Relaxed point defects in InTlP2 (I-42d)

Each is one defect in a periodic cell, named by the atoms that it adds and removes. Nearby atoms may have rearranged, and its site needn't be the most stable one. Unless it was free, the lattice is the bulk crystal's, which may come from another functional.

One P vacancy (In12P23Tl12, charge +3), relaxed in r2SCAN:
47
Lattice="2.9873 -8.9618 -5.9734 2.9873 8.9618 -5.9734 8.9618 -2.9873 5.9734" pbc="T T T"
In 5.986 -2.985 -9.018
Tl 9.277 -0.29 -8.639
In 5.684 3.302 -8.648
P 4.457 -4.418 -7.515
P 4.46 1.5 -7.453
P 7.419 -1.554 -7.442
Tl 6.295 -5.682 -6.278
In 8.973 -2.989 -5.961
In 3.018 -2.947 -6.005
Tl 5.99 0.031 -5.925
Tl 11.943 -0.04 -5.918
In 8.947 2.971 -5.949
Tl 5.942 5.938 -5.909
P 13.45 -4.479 -4.46
P 4.424 -1.472 -4.494
P 10.378 -1.477 -4.465
P 7.522 1.495 -4.463
P 4.424 4.438 -4.469
P 7.521 -4.445 -4.42
In 9.002 -5.984 -3.011
Tl 11.893 -2.968 -3.004
Tl 5.951 -2.903 -2.994
In 2.96 0.014 -3.03
In 8.955 0.012 -2.96
Tl 6.012 2.993 -2.989
In 8.957 5.937 -3.013
P 10.426 -10.457 -1.546
P 7.517 -7.38 -1.457
P 4.526 -4.484 -1.468
P 10.456 -4.531 -1.508
P 1.541 -1.497 -1.531
P 7.473 -1.447 -1.488
P 4.501 1.397 -1.52
P 10.469 1.45 -1.499
P 7.465 4.536 -1.484
In 11.641 5.651 -0.343
Tl 8.948 -3.014 -0.032
In 6.019 0.008 -0.003
In 11.921 -0.011 0
Tl 8.947 2.961 -0.025
P 10.523 -7.456 1.432
P 7.426 -4.484 1.474
P 4.552 -1.506 1.453
P 10.483 -1.521 1.457
P 7.435 1.491 1.49
Tl 8.936 -5.99 2.945
Tl 8.993 -0.024 2.92

One P vacancy (In12P23Tl12, charge -3), loosely relaxed in r2SCAN:
47
Lattice="2.9873 -8.9618 -5.9734 2.9873 8.9618 -5.9734 8.9618 -2.9873 5.9734" pbc="T T T"
In 6.058 2.502 -9.222
In 5.988 -2.979 -8.943
P 7.539 -1.543 -7.502
P 4.539 -4.439 -7.448
P 4.48 1.464 -7.436
In 3.006 -3.043 -5.976
In 8.936 -3.037 -5.966
Tl 6.001 -0.11 -5.968
In 3.024 2.987 -5.981
Tl 5.637 -6.449 -5.779
In 3.012 -8.495 -5.675
P 7.464 -4.602 -4.575
P 13.549 -4.438 -4.507
P 10.441 -1.543 -4.487
P 7.575 1.466 -4.528
P 4.464 4.502 -4.514
P 4.422 -1.538 -4.441
Tl 5.622 -8.47 -3.121
In 8.94 -5.976 -3.007
Tl 6.001 -3.123 -3.022
Tl 11.952 -3.069 -2.958
In 3.026 0.019 -2.956
In 8.994 -0.028 -3.015
Tl 6.015 2.961 -3.044
P 4.409 -4.69 -1.621
P 10.447 -10.448 -1.543
P 7.513 -7.422 -1.468
P 10.439 -4.569 -1.464
P 7.471 -1.49 -1.527
P 10.485 1.443 -1.513
P 4.536 1.488 -1.533
P 7.488 4.544 -1.532
P 1.443 -1.237 -1.344
Tl 3.034 -2.961 -0.091
In 5.959 -0.016 -0.057
Tl 9.007 -8.909 0.018
In 6.022 -5.95 -0.044
Tl 8.977 -2.971 0.017
Tl 9.003 3.026 -0.014
P 7.42 1.508 1.441
P 7.397 -4.435 1.51
P 10.522 -1.468 1.499
P 4.409 -1.362 1.483
P 10.595 -7.515 1.588
In 5.901 -2.872 2.946
Tl 8.974 0.096 2.993
Tl 9.041 -5.87 3.072

One P vacancy (In12P23Tl12, charge +1), loosely relaxed in r2SCAN:
47
Lattice="2.9873 -8.9618 -5.9734 2.9873 8.9618 -5.9734 8.9618 -2.9873 5.9734" pbc="T T T"
In 6.036 -3.038 -8.869
In 5.759 3.247 -8.723
P 7.533 -1.391 -7.62
P 4.536 -4.534 -7.361
P 4.487 1.511 -7.445
In 8.953 -2.932 -6.086
In 3.036 -2.991 -5.986
Tl 6.044 -0.049 -5.976
Tl 11.844 -0.032 -6.036
In 2.989 2.984 -5.962
In 8.986 2.96 -5.969
Tl 6.041 5.982 -5.861
Tl 5.992 -6.165 -5.799
P 7.544 -4.458 -4.506
P 4.463 -1.497 -4.489
P 10.373 -1.498 -4.486
P 7.516 1.492 -4.462
P 4.445 4.455 -4.459
P 13.485 -4.546 -4.411
Tl 5.704 -8.491 -3.417
In 8.977 -5.947 -2.965
Tl 6.03 -2.969 -3.014
Tl 11.938 -2.956 -3.015
In 3.024 0.009 -3.005
In 8.96 0.01 -2.972
Tl 5.977 2.975 -2.96
Tl 11.936 2.965 -3.016
P 7.416 -7.411 -1.568
P 10.464 -10.481 -1.506
P 4.534 -4.485 -1.471
P 10.508 -4.53 -1.497
P 1.577 -1.518 -1.526
P 7.514 -1.474 -1.482
P 4.513 1.385 -1.462
P 10.472 1.442 -1.486
P 7.488 4.523 -1.494
In 11.722 5.648 -0.253
Tl 9.007 -3.014 0
In 6.011 -0.077 0.011
Tl 8.936 2.946 0.009
P 10.492 -7.497 1.405
P 7.422 -4.462 1.485
P 10.521 -1.503 1.498
P 7.419 1.478 1.518
P 4.489 -1.403 1.564
In 5.957 -2.968 2.978
Tl 9.016 0.027 2.978

One P vacancy (In12P23Tl12, charge -1), loosely relaxed in r2SCAN:
47
Lattice="2.9873 -8.9618 -5.9734 2.9873 8.9618 -5.9734 8.9618 -2.9873 5.9734" pbc="T T T"
In 6.04 -2.949 -8.951
In 6.036 2.983 -8.738
P 4.529 -4.408 -7.504
P 7.565 -1.548 -7.477
P 4.51 1.48 -7.396
Tl 5.368 -6.554 -5.973
In 3.028 2.999 -5.957
In 8.858 -3.148 -5.949
Tl 6.044 -0.132 -5.944
Tl 11.9 -0.062 -5.939
P 7.315 -4.742 -4.6
P 13.646 -4.353 -4.527
P 4.441 -1.563 -4.49
P 10.352 -1.592 -4.463
P 7.555 1.474 -4.481
P 4.481 4.491 -4.477
Tl 6.049 -3.087 -3.057
Tl 5.438 -8.371 -3.008
In 8.916 -5.987 -3.021
Tl 11.981 -2.997 -2.986
In 3.083 0.013 -3.044
In 8.962 -0.025 -2.969
Tl 6.003 2.947 -2.98
P 10.456 -10.397 -1.586
P 7.504 -7.432 -1.454
P 10.453 -4.552 -1.521
P 1.604 -1.469 -1.543
P 7.453 -1.483 -1.499
P 10.508 1.431 -1.511
P 4.481 1.459 -1.508
P 7.496 4.55 -1.518
P 4.558 -4.482 -1.391
In 11.96 -6.02 -0.056
Tl 8.999 -2.976 -0.006
In 5.942 -0.009 -0.032
Tl 9.059 3.068 -0.045
In 6.08 -5.972 0.052
Tl 3.073 -2.902 0.117
P 7.44 1.565 1.394
P 10.616 -7.598 1.504
P 10.528 -1.474 1.492
P 7.453 -4.42 1.552
P 4.387 -1.236 1.615
Tl 8.989 0.154 2.907
Tl 9.037 -6.004 2.972
In 5.899 -2.866 2.96
In 9.026 -2.917 5.734

One P vacancy (In12P23Tl12, charge -2, atomic moments summing to 0.6 μB), loosely relaxed in r2SCAN:
47
Lattice="2.9873 -8.9618 -5.9734 2.9873 8.9618 -5.9734 8.9618 -2.9873 5.9734" pbc="T T T"
In 5.998 -2.964 -8.968
In 6.063 2.891 -8.816
P 4.52 -4.424 -7.506
P 7.546 -1.562 -7.502
P 4.493 1.469 -7.411
In 3.173 -8.727 -5.967
In 8.906 -3.096 -5.96
Tl 6.038 -0.13 -5.962
Tl 11.94 -0.048 -5.981
In 3.016 2.993 -5.965
Tl 5.501 -6.449 -5.876
P 7.394 -4.664 -4.586
P 13.611 -4.383 -4.543
P 4.437 -1.556 -4.483
P 10.39 -1.567 -4.472
P 7.565 1.466 -4.503
P 4.468 4.491 -4.495
Tl 5.405 -8.386 -3.065
In 8.924 -5.991 -3.012
Tl 6.046 -3.075 -3.047
Tl 11.979 -3.039 -2.996
In 3.06 0.002 -3.015
In 8.971 -0.028 -2.982
Tl 6.001 2.948 -3.007
P 10.472 -10.466 -1.558
P 7.484 -7.453 -1.491
P 10.449 -4.561 -1.499
P 7.454 -1.474 -1.493
P 1.536 -1.408 -1.503
P 10.495 1.433 -1.515
P 4.489 1.471 -1.521
P 7.492 4.537 -1.528
P 4.535 -4.514 -1.436
In 6.078 -5.977 0.019
In 11.97 -6.033 -0.045
Tl 8.993 -2.978 0.003
Tl 3.038 -2.906 0.044
In 5.922 -0.008 -0.029
Tl 9.037 3.049 -0.019
P 7.422 1.532 1.417
P 10.618 -7.594 1.513
P 7.434 -4.43 1.536
P 10.522 -1.476 1.495
P 4.359 -1.266 1.582
Tl 8.951 0.105 2.95
Tl 9.041 -5.978 2.996
In 5.89 -2.866 2.954

One P vacancy (In12P23Tl12, charge -4, atomic moments summing to 0.6 μB), relaxed in r2SCAN:
47
Lattice="2.9873 -8.9618 -5.9734 2.9873 8.9618 -5.9734 8.9618 -2.9873 5.9734" pbc="T T T"
In 5.975 -2.974 -8.943
P 4.519 -4.419 -7.456
P 7.527 -1.567 -7.474
P 4.5 1.508 -7.464
In 2.996 -3.016 -5.983
Tl 5.998 -0.082 -5.987
In 3.025 2.983 -5.977
In 8.951 -3.03 -5.95
Tl 5.586 -6.36 -5.699
In 3.12 -8.523 -5.607
P 7.49 -4.578 -4.553
P 13.545 -4.428 -4.504
P 10.452 -1.517 -4.491
P 7.558 1.482 -4.515
P 4.457 4.51 -4.509
P 4.419 -1.511 -4.444
Tl 5.571 -8.608 -3.281
In 3.096 -6.367 -3.325
In 8.917 -5.994 -2.984
Tl 5.998 -3.105 -3.021
Tl 11.961 -3.041 -2.959
In 8.998 -0.013 -3.016
Tl 5.988 2.968 -3.011
In 3.015 0.019 -2.925
P 4.411 -4.691 -1.639
P 10.496 -10.507 -1.494
P 7.438 -7.481 -1.537
P 10.429 -4.551 -1.475
P 7.475 -1.471 -1.531
P 10.485 1.448 -1.505
P 4.496 1.507 -1.477
P 7.5 4.539 -1.516
P 1.441 -1.253 -1.329
In 6.013 -5.974 -0.075
Tl 3.074 -2.966 -0.096
Tl 9.003 -8.897 -0.039
Tl 8.966 -2.973 0.022
In 5.953 -0.023 -0.043
Tl 9.001 3.014 0.015
P 10.551 -7.475 1.54
P 7.398 -4.476 1.484
P 10.517 -1.472 1.506
P 4.488 -1.436 1.495
P 7.408 1.495 1.464
In 5.966 -2.911 2.96
Tl 8.956 0.068 3.018
Tl 9.059 -5.871 3.056

One Tl vacancy (In12P24Tl11, charge -3), relaxed in r2SCAN:
47
Lattice="2.9873 -8.9618 -5.9734 2.9873 8.9618 -5.9734 8.9618 -2.9873 5.9734" pbc="T T T"
In 5.987 -0.005 -11.923
In 6.075 -2.926 -8.874
In 5.891 2.927 -8.868
Tl 8.866 -0.127 -8.841
P 4.489 -4.414 -7.453
P 4.654 1.406 -7.255
P 7.288 -1.388 -7.244
In 8.896 -2.948 -6.059
In 3.045 2.959 -6.071
Tl 5.983 -5.998 -5.959
Tl 5.978 5.937 -5.965
In 3.042 -2.922 -5.902
Tl 11.921 -0.001 -5.945
In 8.902 2.911 -5.917
P 4.595 -1.325 -4.681
P 7.338 1.3 -4.724
P 7.513 -4.464 -4.477
P 10.38 -1.525 -4.475
P 4.412 4.472 -4.466
P 4.43 -7.474 -4.434
P 13.503 -4.466 -4.424
Tl 5.847 -2.909 -3.083
In 3.057 -0.077 -3.087
In 8.88 0.075 -3.111
Tl 6.088 2.888 -3.127
In 8.953 -5.962 -2.983
Tl 11.95 2.975 -2.978
In 8.953 5.962 -2.993
Tl 12.042 -2.84 -2.881
P 10.456 -10.506 -1.489
P 7.457 -7.426 -1.5
P 4.498 -4.545 -1.501
P 10.483 -4.525 -1.508
P 1.51 -1.435 -1.501
P 7.466 -1.443 -1.544
P 4.479 1.45 -1.537
P 10.419 1.437 -1.513
P 7.453 4.51 -1.508
Tl 8.961 -2.979 -0.038
In 5.974 0.002 -0.04
Tl 8.992 3.024 0.015
P 10.521 -7.473 1.497
P 7.417 -4.49 1.48
P 4.531 -1.479 1.491
P 10.526 -1.484 1.468
P 7.421 1.495 1.492
Tl 8.998 -0.001 2.988

One In vacancy (In11P24Tl12, charge -3), loosely relaxed in r2SCAN:
47
Lattice="2.9873 -8.9618 -5.9734 2.9873 8.9618 -5.9734 8.9618 -2.9873 5.9734" pbc="T T T"
In 5.908 -2.94 -9.021
P 4.483 -4.443 -7.486
P 7.475 -1.549 -7.496
P 4.481 1.549 -7.485
In 8.971 -2.985 -5.994
Tl 5.978 -0.005 -5.996
In 2.987 2.981 -5.971
Tl 5.853 -6.055 -5.884
P 4.214 -7.673 -4.687
P 13.702 -4.306 -4.648
P 7.511 -4.492 -4.5
P 4.423 -1.499 -4.477
P 10.427 -1.506 -4.478
P 7.518 1.501 -4.47
P 4.439 4.497 -4.486
Tl 5.879 -8.858 -3.099
In 3.05 -6.052 -3.087
Tl 12.05 -3.091 -3.072
In 8.952 -5.988 -2.987
Tl 5.973 -3.011 -2.982
In 8.992 -0.001 -2.989
Tl 5.965 3.015 -2.958
In 2.924 -0.076 -2.913
P 7.451 -7.434 -1.501
P 4.467 -4.562 -1.504
P 10.456 -4.527 -1.498
P 7.472 -1.442 -1.485
P 4.452 1.454 -1.485
P 10.473 1.463 -1.498
P 7.511 4.53 -1.483
P 10.62 -10.684 -1.317
P 1.336 -1.272 -1.307
Tl 9.026 -9.055 -0.108
Tl 2.934 -2.905 -0.098
In 5.997 -5.964 0.003
In 11.942 -6.01 -0.008
Tl 8.975 -2.994 0.038
In 5.954 0.009 0.011
Tl 9.079 3.056 0.107
P 10.486 -7.493 1.486
P 7.417 -4.484 1.537
P 4.516 -1.495 1.502
P 10.508 -1.486 1.531
P 7.43 1.5 1.489
In 6.031 -2.895 3.043
Tl 9.099 -5.9 3.068
Tl 8.844 -0.075 3.084

One interstitial P atom (In12P25Tl12, charge +1), loosely relaxed in r2SCAN:
49
Lattice="2.9873 -8.9618 -5.9734 2.9873 8.9618 -5.9734 8.9618 -2.9873 5.9734" pbc="T T T"
In 6.08 -2.872 -8.687
P 4.615 1.326 -7.599
P 4.501 -4.399 -7.408
P 7.584 -1.41 -7.362
In 3.091 2.634 -6.165
Tl 5.987 -5.981 -5.952
In 2.984 -2.987 -5.922
In 8.967 -2.897 -5.853
In 8.961 2.959 -5.938
Tl 6.041 0.005 -5.848
P 13.611 -4.672 -4.69
P 4.209 4.602 -4.679
P 4.452 -7.489 -4.498
P 7.523 -4.475 -4.452
P 4.459 -1.506 -4.447
P 10.47 -1.439 -4.373
P 7.549 1.533 -4.361
Tl 11.935 -3.204 -3.078
Tl 5.793 3.037 -3.107
Tl 6.036 -8.929 -3.028
In 3.03 -6 -3
Tl 5.977 -3.013 -2.958
In 3.021 0.003 -2.987
In 8.906 -5.971 -2.915
In 8.958 0.003 -2.852
P 10.525 -10.431 -1.558
P 7.276 4.723 -1.64
P 4.491 -4.573 -1.472
P 1.544 -1.436 -1.53
P 4.473 1.466 -1.49
P 7.465 -7.442 -1.442
P 10.432 -4.565 -1.439
P 7.46 -1.476 -1.441
P 10.562 1.552 -1.37
In 0.054 0.029 -0.101
Tl 8.437 3.108 -0.121
Tl 9.011 -8.986 -0.01
Tl 3.008 -2.986 -0.046
In 5.925 -0.023 -0.018
Tl 8.941 -3.026 0.051
P 11.041 2.187 0.728
P 10.529 -7.499 1.513
P 7.41 -4.509 1.527
P 4.519 -1.515 1.476
P 10.529 -1.538 1.468
P 7.302 1.48 1.526
Tl 9.099 0.14 2.862
Tl 9.033 -5.96 2.962
In 6.03 -2.928 2.972

One interstitial P atom (In12P25Tl12, charge +3), loosely relaxed in r2SCAN:
49
Lattice="2.9873 -8.9618 -5.9734 2.9873 8.9618 -5.9734 8.9618 -2.9873 5.9734" pbc="T T T"
In 5.966 -3.081 -8.937
Tl 8.956 -0.13 -8.904
In 5.981 2.969 -8.782
P 7.376 -1.583 -7.421
P 4.458 1.495 -7.435
P 4.346 -4.6 -7.301
P 2.988 -6 -5.974
In 8.96 -2.994 -5.98
In 2.999 -2.803 -5.969
Tl 11.687 -0.015 -5.99
In 2.997 2.97 -5.972
Tl 6.249 -6.001 -5.948
Tl 5.971 0.027 -5.914
In 8.965 3.008 -5.94
Tl 5.973 5.923 -5.921
P 4.298 -7.361 -4.642
P 7.552 1.489 -4.477
P 4.433 4.425 -4.451
P 13.438 -4.591 -4.416
P 7.553 -4.44 -4.417
P 4.446 -1.453 -4.424
P 10.365 -1.536 -4.435
In 8.986 -5.99 -2.98
Tl 5.948 -2.987 -2.981
Tl 11.967 -2.989 -3.005
In 2.969 0.014 -2.957
In 8.934 -0.022 -2.968
Tl 6.061 3 -3.01
Tl 11.883 2.978 -2.94
P 7.4 -7.384 -1.545
P 10.443 -4.505 -1.524
P 1.539 -1.525 -1.507
P 7.454 -1.472 -1.499
P 4.543 1.43 -1.546
P 10.446 1.396 -1.481
P 7.499 4.56 -1.486
P 4.507 -4.509 -1.449
P 10.582 -10.398 -1.348
Tl 8.966 -2.978 -0.055
In 5.973 -0.031 -0.043
Tl 8.949 2.974 -0.034
In 11.925 5.725 0.017
P 10.628 -7.615 1.33
P 10.53 -1.548 1.446
P 7.365 1.513 1.425
P 7.471 -4.456 1.49
P 4.544 -1.496 1.485
Tl 8.951 -0.01 2.734
In 5.999 -2.979 2.992

One interstitial P atom (In12P25Tl12, charge -1), loosely relaxed in r2SCAN:
49
Lattice="2.9873 -8.9618 -5.9734 2.9873 8.9618 -5.9734 8.9618 -2.9873 5.9734" pbc="T T T"
In 5.869 -3.011 -8.93
Tl 9.123 -0.112 -8.877
In 5.387 2.99 -8.89
P 7.404 -1.492 -7.485
P 4.505 -4.482 -7.351
P 4.242 1.496 -7.271
Tl 6.464 -5.776 -6.084
In 9.101 -2.804 -6.073
In 3.004 -3.036 -5.873
Tl 5.941 0.005 -5.912
P 3.432 -6.874 -5.036
P 7.829 -4.284 -4.494
P 10.438 -1.371 -4.455
P 7.483 1.568 -4.521
P 4.352 4.611 -4.53
P 13.36 -4.512 -4.432
P 4.393 -1.481 -4.393
P 5.31 -6.871 -3.993
Tl 6.007 -3.057 -3.081
Tl 5.879 3.105 -3.113
In 9.021 -5.989 -2.991
Tl 11.832 -2.993 -2.96
In 8.884 0.052 -2.986
In 2.858 -0.005 -2.906
P 4.866 -5.393 -2.387
P 4.573 1.408 -1.59
P 7.439 4.571 -1.577
P 10.322 -10.61 -1.548
P 7.66 -7.513 -1.468
P 7.419 -1.475 -1.508
P 10.373 1.503 -1.491
P 10.461 -4.573 -1.421
P 1.436 -1.498 -1.422
Tl 3.244 -3.434 -0.446
In 6.022 -6.12 -0.163
Tl 8.931 -3.005 -0.007
In 5.945 -0.043 0.041
Tl 8.854 2.999 -0.009
In 11.81 5.839 -0.021
Tl 9.126 -8.956 0.061
In 11.796 0.086 0.132
P 7.2 -4.416 1.348
P 4.317 -1.52 1.302
P 10.402 -1.505 1.543
P 7.424 1.441 1.513
P 10.278 -7.226 1.598
In 5.788 -2.883 2.814
Tl 8.715 -5.713 3.002
Tl 8.917 -0.057 3.121

One interstitial P atom (In12P25Tl12, charge -3), loosely relaxed in r2SCAN:
49
Lattice="2.9873 -8.9618 -5.9734 2.9873 8.9618 -5.9734 8.9618 -2.9873 5.9734" pbc="T T T"
In 6.085 -3.004 -8.961
P 7.536 -1.444 -7.506
P 4.512 1.649 -7.467
P 4.768 -4.489 -7.441
Tl 6.217 -6.067 -6.034
In 3.211 -3.045 -6.027
In 8.994 -2.893 -5.99
Tl 6.006 0.065 -5.991
Tl 12.088 -0.131 -5.937
In 2.952 2.855 -5.794
P 4.561 -7.463 -4.519
P 7.69 -4.545 -4.524
P 4.505 -1.492 -4.501
P 7.573 1.523 -4.472
P 4.498 4.487 -4.536
P 13.633 -4.371 -4.399
P 10.429 -1.44 -4.403
Tl 6.016 -3.132 -3.196
In 3.036 -5.953 -3.099
In 2.921 -0.109 -3.071
Tl 6.121 -8.898 -3.009
Tl 5.99 2.993 -2.976
In 9.135 -6.037 -2.895
Tl 11.987 -2.943 -2.919
In 8.898 -0.022 -2.886
Tl 11.7 2.449 -2.735
Tl 11.273 -8.18 -2.375
P 4.51 1.308 -1.656
P 7.442 4.818 -1.748
P 4.539 -4.577 -1.558
P 7.488 -1.73 -1.644
P 1.489 -1.595 -1.581
P 10.545 -10.654 -1.481
P 7.564 -7.428 -1.419
P 10.588 -4.538 -1.446
P 9.775 1.089 -0.688
In 6.057 -0.182 -0.252
Tl 3.065 -2.974 -0.096
In 0.186 -0.052 -0.05
Tl 8.943 3.568 -0.08
In 6.051 -5.935 0.001
Tl 9.094 -3.026 0.074
P 6.925 2.154 0.793
P 8.4 0.44 0.944
P 10.604 -7.438 1.399
P 4.613 -1.449 1.404
P 7.558 -4.573 1.502
P 10.415 -1.512 1.68
In 6.157 -2.921 2.781

One interstitial P atom (In12P25Tl12, charge +2, atomic moments summing to 0.5 μB), loosely relaxed in r2SCAN:
49
Lattice="2.9873 -8.9618 -5.9734 2.9873 8.9618 -5.9734 8.9618 -2.9873 5.9734" pbc="T T T"
In 6.083 -2.865 -8.652
P 4.643 1.337 -7.596
P 4.493 -4.406 -7.417
P 7.599 -1.388 -7.372
In 3.089 2.618 -6.165
Tl 5.974 -5.971 -5.951
In 8.973 2.968 -5.958
In 2.989 -2.998 -5.919
In 8.951 -2.889 -5.854
Tl 6.043 -0.013 -5.837
P 13.59 -4.688 -4.658
P 4.198 4.605 -4.656
P 4.447 -7.494 -4.508
P 7.52 -4.477 -4.463
P 4.461 -1.514 -4.451
P 10.478 -1.439 -4.391
P 7.554 1.545 -4.379
Tl 6.049 -8.907 -3.047
In 3.043 -5.988 -3.018
Tl 11.906 -3.148 -2.999
Tl 5.974 -3.021 -2.958
In 3.021 0.002 -3.012
Tl 5.843 3.01 -3.037
In 8.91 -5.978 -2.944
In 8.955 -0.004 -2.865
P 7.292 4.764 -1.663
P 10.519 -10.449 -1.543
P 7.475 -7.439 -1.456
P 4.485 -4.57 -1.472
P 7.465 -1.482 -1.454
P 1.552 -1.424 -1.534
P 4.45 1.47 -1.497
P 10.435 -4.591 -1.448
P 10.571 1.57 -1.333
Tl 2.999 -2.979 -0.054
In 0.049 0.003 -0.091
Tl 8.385 3.115 -0.125
Tl 9.016 -8.973 -0.018
Tl 8.949 -3.032 0.026
In 5.932 -0.019 -0.047
P 10.991 2.129 0.803
P 10.519 -7.494 1.519
P 7.424 -4.512 1.517
P 4.517 -1.499 1.456
P 10.52 -1.543 1.458
P 7.319 1.457 1.52
In 6.054 -2.903 2.928
Tl 9.087 0.093 2.897
Tl 9.045 -5.938 2.968

One interstitial P atom (In12P25Tl12, charge -2, atomic moments summing to 0.5 μB), loosely relaxed in r2SCAN:
49
Lattice="2.9873 -8.9618 -5.9734 2.9873 8.9618 -5.9734 8.9618 -2.9873 5.9734" pbc="T T T"
In 6.087 -2.971 -8.972
P 7.528 -1.443 -7.484
P 4.495 1.64 -7.449
P 4.78 -4.391 -7.349
Tl 6.209 -6.066 -5.98
In 3.132 -3.015 -5.978
In 9.008 -2.886 -5.979
Tl 6.001 0.072 -5.975
In 2.942 2.87 -5.795
P 4.551 -7.455 -4.489
P 7.716 -4.551 -4.51
P 4.528 -1.515 -4.496
P 7.589 1.534 -4.482
P 4.481 4.488 -4.524
P 13.63 -4.356 -4.414
P 10.455 -1.428 -4.411
Tl 6.019 -3.172 -3.177
In 3.027 -5.958 -3.061
In 2.94 -0.156 -3.069
Tl 6.109 -8.917 -2.989
Tl 6.029 3.022 -2.996
In 9.161 -6.073 -2.897
Tl 11.992 -2.945 -2.924
In 8.899 -0.029 -2.913
Tl 11.659 2.515 -2.698
Tl 11.765 -8.577 -2.595
P 7.441 -1.687 -1.657
P 4.455 1.385 -1.709
P 7.464 4.825 -1.732
P 1.485 -1.58 -1.566
P 4.531 -4.577 -1.536
P 10.574 -4.546 -1.458
P 10.496 -10.611 -1.437
P 7.579 -7.431 -1.43
P 9.76 1.082 -0.704
In 5.903 -0.163 -0.331
Tl 3.035 -2.984 -0.081
Tl 8.944 3.55 -0.069
In 6.072 -5.917 0.003
Tl 9.03 -3.002 0.03
In 0.194 -0.021 -0.046
Tl 9.106 -8.996 0.064
P 8.3 0.39 0.84
P 6.914 2.109 0.808
P 4.581 -1.444 1.399
P 10.591 -7.414 1.476
P 7.562 -4.543 1.508
P 10.458 -1.573 1.657
In 6.15 -2.89 2.766

One interstitial Tl atom (In12P24Tl13, charge +3), relaxed in r2SCAN:
49
Lattice="2.9873 -8.9618 -5.9734 2.9873 8.9618 -5.9734 8.9618 -2.9873 5.9734" pbc="T T T"
In 6.096 -2.916 -8.855
P 4.555 1.443 -7.532
P 4.626 -4.415 -7.439
P 7.505 -1.434 -7.42
In 3.062 2.804 -6.051
In 3.165 -8.809 -5.966
In 3.122 -3.008 -5.961
Tl 6.103 -5.946 -5.929
In 8.926 -2.826 -5.918
Tl 5.936 -0.028 -5.935
In 8.956 2.964 -5.922
P 4.283 4.544 -4.609
P 7.431 1.532 -4.481
P 4.614 -7.432 -4.437
P 7.669 -4.497 -4.444
P 4.523 -1.555 -4.421
P 10.398 -1.386 -4.445
P 13.673 -4.227 -4.303
Tl 5.76 3 -3.173
Tl 6.076 -8.978 -2.964
In 3.093 -6.033 -2.964
Tl 6.057 -3.064 -2.95
In 8.779 0.009 -2.994
Tl 11.756 -2.928 -2.914
In 3.085 -0.056 -2.95
In 8.939 -6.027 -2.818
P 10.686 1.255 -1.752
P 7.234 4.743 -1.717
P 10.542 -10.452 -1.471
P 4.532 -4.567 -1.47
P 1.538 -1.452 -1.46
P 7.46 -7.46 -1.388
P 10.508 -4.596 -1.428
P 7.51 -1.516 -1.432
P 4.554 1.427 -1.444
Tl 7.402 2.947 -0.051
Tl 9.027 -8.937 0.036
Tl 9.011 -3.05 0.041
Tl 3.031 -3.037 -0.028
In 5.903 -0.207 0.035
Tl 10.485 2.974 -0.02
P 10.678 -7.542 1.453
P 7.49 -4.555 1.515
P 10.603 -1.584 1.489
P 4.513 -1.633 1.576
P 7.289 1.239 1.711
Tl 9.221 -5.968 2.82
In 6.177 -2.995 2.994
Tl 9.241 -0.074 3.059

One interstitial Tl atom (In12P24Tl13, charge +1), relaxed in r2SCAN:
49
Lattice="2.9873 -8.9618 -5.9734 2.9873 8.9618 -5.9734 8.9618 -2.9873 5.9734" pbc="T T T"
In 6.187 -2.858 -8.809
P 4.637 1.456 -7.589
P 4.506 -4.43 -7.467
P 7.593 -1.376 -7.39
In 3.161 2.856 -6.176
Tl 6.04 -5.954 -6.003
In 3.022 -2.971 -5.983
In 8.959 -2.904 -5.915
Tl 6.01 0.028 -5.904
Tl 11.895 0.051 -5.897
In 3.044 8.899 -5.938
P 4.502 -7.465 -4.537
P 7.54 -4.454 -4.482
P 13.518 -4.515 -4.469
P 4.462 -1.484 -4.479
P 7.575 1.523 -4.478
P 4.464 4.499 -4.542
P 10.429 -1.482 -4.412
In 3.077 -5.962 -3.065
Tl 5.925 2.941 -3.096
Tl 6.07 -8.9 -3.037
In 8.994 -5.933 -2.988
Tl 6.008 -2.964 -2.986
Tl 11.987 -3.024 -3.008
In 3.004 -0.001 -3.002
In 8.969 0.009 -2.958
P 7.241 4.718 -1.706
P 7.515 -7.389 -1.5
P 4.513 -4.521 -1.528
P 10.491 -4.51 -1.491
P 1.509 -1.444 -1.528
P 7.491 -1.442 -1.484
P 4.503 1.459 -1.532
P 10.464 1.48 -1.512
P 10.256 -10.697 -1.304
Tl 8.718 3.286 -0.264
Tl 3.023 -2.977 -0.058
In 5.997 -5.953 -0.035
Tl 8.997 -2.98 -0.002
In 6.014 0.044 -0.045
P 4.546 -1.442 1.415
P 10.542 -7.458 1.478
P 7.445 -4.48 1.471
P 10.53 -1.485 1.48
P 7.427 1.531 1.486
Tl 10.336 1.492 1.468
In 5.954 -2.972 2.859
Tl 8.984 -5.979 2.958
Tl 8.746 -0.254 3.262
